Relaxed crystal structures

ZnSi2O5 (P6/mmm), relaxed in r2SCAN:
{"group": "P6/mmm", "cell": {"a": 5.292, "c": 11.307}, "sites": [["Zn", "2c", "1/3", "2/3", 0], ["Si", "4h", "1/3", "2/3", 0.2934], ["O", "4h", "1/3", "2/3", 0.1507], ["O", "6i", 0.5, 0, 0.3405]]}

ZnSi2O5 (Cmme), relaxed in r2SCAN:
{"group": "Cmme", "cell": {"a": 5.385, "b": 14.134, "c": 6.161}, "sites": [["Zn", "4a", 0.25, 0, 0], ["Si", "8m", 0, 0.14, 0.3617], ["O", "8m", 0, 0.0724, 0.1519], ["O", "8k", 0.25, 0.1184, 0.5], ["O", "4g", 0, 0.25, 0.2894]]}

ZnSi2O5 (C2221), relaxed in r2SCAN:
{"group": "C222_1", "cell": {"a": 4.57, "b": 18.927, "c": 4.796}, "sites": [["Zn", "4b", 0, 0.2466, 0.25], ["Si", "4b", 0, 0.0474, 0.25], ["Si", "4b", 0, 0.6462, 0.25], ["O", "4a", 0.1355, 0, 0], ["O", "8c", 0.1833, 0.3032, 0.5389], ["O", "8c", 0.246, 0.4044, 0.8925]]}

ZnSi2O5 (P21), relaxed in r2SCAN:
{"group": "P2_1", "cell": {"a": 6.782, "b": 5.031, "c": 12.648, "beta": 94.21}, "sites": [["Zn", "2a", 0.0188, 0.5, 0.0795], ["Zn", "2a", 0.5146, 0.5032, 0.0762], ["Si", "2a", 0.7684, 1.0041, 0.126], ["Si", "2a", 0.3377, 0.4781, 0.2822], ["Si", "2a", 0.5961, -0.023, 0.3315], ["Si", "2a", 0.1163, 0.4826, 0.4751], ["O", "2a", 0.9568, 0.8809, 0.0708], ["O", "2a", 0.5644, 0.8853, 0.0678], ["O", "2a", 0.7697, 0.3259, 0.11], ["O", "2a", 0.277, 0.4461, 0.1566], ["O", "2a", 0.7695, 0.9254, 0.2514], ["O", "2a", 0.4129, 0.7783, 0.3064], ["O", "2a", 0.519, 0.279, 0.3159], ["O", "2a", 0.1521, 0.4216, 0.3523], ["O", "2a", 0.682, 0.9279, 0.4521], ["O", "2a", 0.0563, 0.79, 0.4893]]}

ZnSi2O5 (Pc), relaxed in r2SCAN:
{"group": "Pn", "cell": {"a": 6.78, "b": 25.224, "c": 5.032, "beta": 89.83}, "sites": [["Zn", "2a", 0.008, 0.1428, 0.5], ["Zn", "2a", 0.5033, 0.1388, 0.5033], ["Zn", "2a", 0.9968, 0.0645, 0.0013], ["Zn", "2a", 0.501, 0.0621, 0.0019], ["Si", "2a", 0.2502, 0.0387, 0.5059], ["Si", "2a", 0.7508, 0.1648, 0.0041], ["Si", "2a", 0.3011, 0.2434, 0.4815], ["Si", "2a", 0.5511, 0.2675, 0.9795], ["Si", "2a", 0.0547, 0.341, 0.4791], ["Si", "2a", 0.8104, 0.3649, 0.9801], ["Si", "2a", 0.3085, 0.4389, 0.476], ["Si", "2a", 0.5572, 0.4625, 0.9751], ["O", "2a", 0.0559, 0.0678, 0.3829], ["O", "2a", 0.4497, 0.0658, 0.385], ["O", "2a", 0.2487, 0.0483, 0.8271], ["O", "2a", 0.7506, 0.0246, 0.9384], ["O", "2a", 0.9497, 0.1386, 0.8812], ["O", "2a", 0.557, 0.135, 0.8847], ["O", "2a", 0.7539, 0.1566, 0.3258], ["O", "2a", 0.2572, 0.1806, 0.4468], ["O", "2a", 0.7346, 0.2274, 0.9254], ["O", "2a", 0.3702, 0.2549, 0.7834], ["O", "2a", 0.4792, 0.2601, 0.2834], ["O", "2a", 0.1085, 0.2795, 0.4231], ["O", "2a", 0.6213, 0.3276, 0.9274], ["O", "2a", 0.9892, 0.3488, 0.785], ["O", "2a", 0.8771, 0.358, 0.2854], ["O", "2a", 0.2461, 0.3779, 0.4247], ["O", "2a", 0.7483, 0.4256, 0.9223], ["O", "2a", 0.3794, 0.4468, 0.779], ["O", "2a", 0.4867, 0.4544, 0.2786], ["O", "2a", 0.1189, 0.4765, 0.424]]}

ZnSi2O5 (P21), relaxed in r2SCAN:
{"group": "P2_1", "cell": {"a": 5.011, "b": 6.759, "c": 25.061, "beta": 89.99}, "sites": [["Zn", "2a", 0.8214, 0.007, 0.1435], ["Zn", "2a", 0.8235, 0.5017, 0.1396], ["Zn", "2a", 0.3216, 0.9971, 0.0641], ["Zn", "2a", 0.323, 0.4997, 0.0622], ["Si", "2a", 0.8234, 0.2493, 0.0379], ["Si", "2a", 0.3249, 0.7504, 0.1659], ["Si", "2a", 0.6972, 0.2995, 0.243], ["Si", "2a", 0.1958, 0.5498, 0.2677], ["Si", "2a", 0.8049, 0.051, 0.3406], ["Si", "2a", 0.3056, 0.8052, 0.3652], ["Si", "2a", 0.6988, 0.3037, 0.4386], ["Si", "2a", 0.1985, 0.553, 0.4629], ["O", "2a", 0.7048, 0.0538, 0.0679], ["O", "2a", 0.707, 0.4496, 0.0659], ["O", "2a", 0.1469, 0.2482, 0.046], ["O", "2a", 0.2635, 0.7495, 0.0247], ["O", "2a", 0.2037, 0.9498, 0.139], ["O", "2a", 0.2057, 0.555, 0.136], ["O", "2a", 0.6478, 0.7523, 0.1583], ["O", "2a", 0.7504, 0.2558, 0.1803], ["O", "2a", 0.2465, 0.7383, 0.2289], ["O", "2a", 0.3915, 0.3683, 0.2526], ["O", "2a", 0.8894, 0.4806, 0.261], ["O", "2a", 0.7591, 0.1053, 0.2784], ["O", "2a", 0.2424, 0.6142, 0.3288], ["O", "2a", 0.1119, 0.987, 0.3495], ["O", "2a", 0.6124, 0.8696, 0.3568], ["O", "2a", 0.7393, 0.2429, 0.3768], ["O", "2a", 0.262, 0.7454, 0.4269], ["O", "2a", 0.3937, 0.3718, 0.4477], ["O", "2a", 0.8936, 0.4854, 0.4535], ["O", "2a", 0.7625, 0.1128, 0.4752]]}

ZnSi2O5 (P21), relaxed in r2SCAN+rVV10:
{"group": "P2_1", "cell": {"a": 4.965, "b": 6.698, "c": 24.854, "beta": 89.93}, "sites": [["Zn", "2a", 0.8299, 0.007, 0.1443], ["Zn", "2a", 0.8319, 0.5014, 0.1402], ["Zn", "2a", 0.3298, 0.9955, 0.0648], ["Zn", "2a", 0.3317, 0.4997, 0.0626], ["Si", "2a", 0.8324, 0.2486, 0.0375], ["Si", "2a", 0.3335, 0.7498, 0.168], ["Si", "2a", 0.6925, 0.2952, 0.2437], ["Si", "2a", 0.1912, 0.5451, 0.2697], ["Si", "2a", 0.8113, 0.0466, 0.3406], ["Si", "2a", 0.312, 0.8019, 0.3669], ["Si", "2a", 0.6942, 0.3001, 0.4379], ["Si", "2a", 0.1936, 0.5486, 0.4641], ["O", "2a", 0.7159, 0.0509, 0.068], ["O", "2a", 0.7185, 0.4517, 0.0658], ["O", "2a", 0.1588, 0.2473, 0.0448], ["O", "2a", 0.2616, 0.7489, 0.0252], ["O", "2a", 0.2151, 0.9517, 0.1406], ["O", "2a", 0.2171, 0.5526, 0.1373], ["O", "2a", 0.6592, 0.7519, 0.161], ["O", "2a", 0.749, 0.2562, 0.1804], ["O", "2a", 0.2489, 0.7363, 0.2312], ["O", "2a", 0.3818, 0.3584, 0.2538], ["O", "2a", 0.8799, 0.4803, 0.263], ["O", "2a", 0.7626, 0.096, 0.2776], ["O", "2a", 0.2414, 0.6071, 0.3314], ["O", "2a", 0.1231, 0.9881, 0.3501], ["O", "2a", 0.6237, 0.861, 0.3581], ["O", "2a", 0.7372, 0.2435, 0.3753], ["O", "2a", 0.2653, 0.7455, 0.4293], ["O", "2a", 0.3843, 0.3631, 0.4477], ["O", "2a", 0.8841, 0.4861, 0.4541], ["O", "2a", 0.7657, 0.1043, 0.4732]]}

ZnSi2O5 (Cmme), relaxed in r2SCAN+rVV10:
{"group": "Cmme", "cell": {"a": 5.384, "b": 14.097, "c": 6.14}, "sites": [["Zn", "4a", 0.25, 0, 0], ["Si", "8m", 0, 0.1395, 0.3621], ["O", "8m", 0, 0.0729, 0.15], ["O", "8k", 0.25, 0.117, 0.5], ["O", "4g", 0, 0.25, 0.2921]]}

ZnSi2O5 (P21/c), relaxed in r2SCAN:
{"group": "P2_1/c", "cell": {"a": 6.757, "b": 5.022, "c": 25.228, "beta": 94.4}, "sites": [["Zn", "4e", 0.0207, 0.8054, 0.0421], ["Zn", "4e", 0.5138, 0.803, 0.0402], ["Si", "4e", 0.7702, 0.3138, 0.0642], ["Si", "4e", 0.3397, 0.6815, 0.141], ["Si", "4e", 0.5988, 0.182, 0.1657], ["Si", "4e", 0.1174, 0.7889, 0.2374], ["O", "4e", 0.9602, 0.1919, 0.0372], ["O", "4e", 0.5638, 0.1946, 0.0364], ["O", "4e", 0.7708, 0.6365, 0.0569], ["O", "4e", 0.2775, 0.7259, 0.0783], ["O", "4e", 0.7764, 0.2385, 0.1275], ["O", "4e", 0.4128, 0.3789, 0.1521], ["O", "4e", 0.5252, 0.8776, 0.1575], ["O", "4e", 0.1537, 0.7461, 0.1754], ["O", "4e", 0.6803, 0.2203, 0.227], ["O", "4e", 0.0594, 0.0959, 0.2467]]}

ZnSi2O5 (P21/c), relaxed in r2SCAN+rVV10:
{"group": "P2_1/c", "cell": {"a": 8.179, "b": 4.817, "c": 10.355, "beta": 106.77}, "sites": [["Zn", "4e", 0.0196, 0.0752, 0.1411], ["Si", "4e", 0.2187, 0.069, 0.4475], ["Si", "4e", 0.4808, 0.7604, 0.1611], ["O", "4e", 0.0994, 0.2085, 0.9919], ["O", "4e", 0.1111, 0.6042, 0.8148], ["O", "4e", 0.2987, 0.6532, 0.0672], ["O", "4e", 0.3725, 0.2397, 0.4132], ["O", "4e", 0.4615, 0.0798, 0.2011]]}
